Relaxed crystal structures

CrNiAs (F-43m), relaxed in r2SCAN:
{"group": "F-43m", "cell": {"a": 5.6}, "sites": [["Cr", "4b", 0.5, 0.5, 0.5], ["Ni", "4c", 0.25, 0.25, 0.25], ["As", "4a", 0, 0, 0]]}
